Relaxed structures: Pm-3m TiIr3(111) on P-31m PbSb2O6(11-20)

2 cells of TiIr3(111) on 1 of PbSb2O6(11-20), with [10-1] along [0001]; the film is strained by −1.5% and −2.2% in the plane and +0.9% along its normal. The learned potential PET-MAD placed the film on the substrate, for up to three pairs of terminations. DFT then relaxed up to 6 Å on each side of the interface, with the rest of the substrate held and the rest of the film rigid, and the same atoms of each slab alone.

The strained slab of Pm-3m TiIr3(111) alone (36 Ir and 12 Ti atoms), relaxed in r2SCAN+rVV10:
48
Lattice="5.35 0 0 0 9.2028 0 0 0 25.6" pbc="T T F"
Ti 2.027 1.343 7.297
Ir 4.702 1.36 7.263
Ir 0.671 3.627 7.261
Ir 3.383 3.627 7.261
Ti 4.702 5.944 7.297
Ir 2.027 5.961 7.263
Ir 0.708 8.229 7.261
Ir 3.346 8.229 7.261
Ir 0.695 0.579 9.445
Ir 3.358 0.579 9.444
Ir 2.027 2.871 9.444
Ti 4.702 2.875 9.425
Ir 0.683 5.18 9.444
Ir 3.37 5.18 9.445
Ti 2.027 7.477 9.425
Ir 4.702 7.473 9.444
Ir 0.691 2.112 11.67
Ir 3.363 2.112 11.67
Ti 2.027 4.416 11.706
Ir 4.702 4.413 11.673
Ir 0.688 6.714 11.67
Ir 3.366 6.714 11.67
Ir 2.027 9.015 11.673
Ti 4.702 9.017 11.706
Ti 2.027 1.347 13.915
Ir 4.702 1.348 13.916
Ir 0.69 3.648 13.916
Ir 3.364 3.647 13.916
Ir 2.026 5.95 13.916
Ti 4.702 5.948 13.915
Ir 0.689 8.249 13.916
Ir 3.365 8.25 13.916
Ir 0.694 0.588 16.145
Ir 3.362 0.588 16.144
Ir 2.028 2.883 16.146
Ir 0.687 5.189 16.144
Ir 3.369 5.19 16.145
Ir 4.703 7.484 16.146
Ti 4.7 2.888 16.198
Ti 2.025 7.489 16.198
Ti 2.03 4.424 18.24
Ti 4.705 9.025 18.24
Ir 0.682 2.13 18.346
Ir 3.383 2.133 18.344
Ir 4.704 4.413 18.345
Ir 0.708 6.735 18.344
Ir 3.357 6.732 18.346
Ir 2.029 9.014 18.345
